Monoclinic Tl2Te5 from first principles

Tl2Te5 was derived from Tl2Se5 (C2/m; itself a constructed crystal) by replacing Se by Te.

The geometry is from r2SCAN (VASP, 450 eV cutoff) under symmetry constraints. Values from PBEsol (VASP) and the machine-learned potential PET-MAD-S 1.6 follow a separate relaxation.

Computing times, on virtual CPUs of a shared Intel Xeon server
Method | k-points | One run
r2SCAN (VASP) | 6×6×8 | not given
r2SCAN (GPAW) | 6×6×8 | 4.5 min on 8 CPUs
PBEsol (VASP) | 6×6×8 | not given
r2SCAN+rVV10 (VASP) | 6×6×8 | not given
OFR2 (VASP) | 6×6×8 | not given
HSE06 (VASP) | 6×6×8 | not given
PET-MAD-S 1.6 | n/a | under 1 s on 1 CPU
One run is the wall time to compute the 7-atom cell from scratch, at fixed geometry with those k-points, plus any analysis of its bands, orbitals and charges, which differs between methods. HSE06 (VASP) takes its exact exchange from every second k-point along each axis.

The density of states is a broadened average over interpolated bands, and can be 20% or more from the value at the Fermi level itself.

{"space_group": "C2/m (No. 12)", "abc_angstrom": [11.285, 8.908, 5.624], "angles": [90, 115.85, 90], "sites": [["Te", "2a", 0, 0, 0], ["Te", "8j", 0.4017, 0.2521, 0.238], ["Tl", "4i", 0.3081, 0, 0.6478]]}

At 0 K, PET-MAD-S 1.6 finds no imaginary vibration in a supercell of 56 atoms.

Method | Formation energy (eV/atom) | Volume per atom (Å³) | Bulk modulus (GPa) | Density of states at E_F (states/eV per atom)
r2SCAN | −0.164 | 36.34 | n/a | 0.05
PBEsol | −0.092 | 33.00 | n/a | 0.38
PET-MAD-S 1.6 | −0.192 | 36.01 | 19 | n/a

It has no band gap in r2SCAN, and the states at the Fermi level are mainly Te p.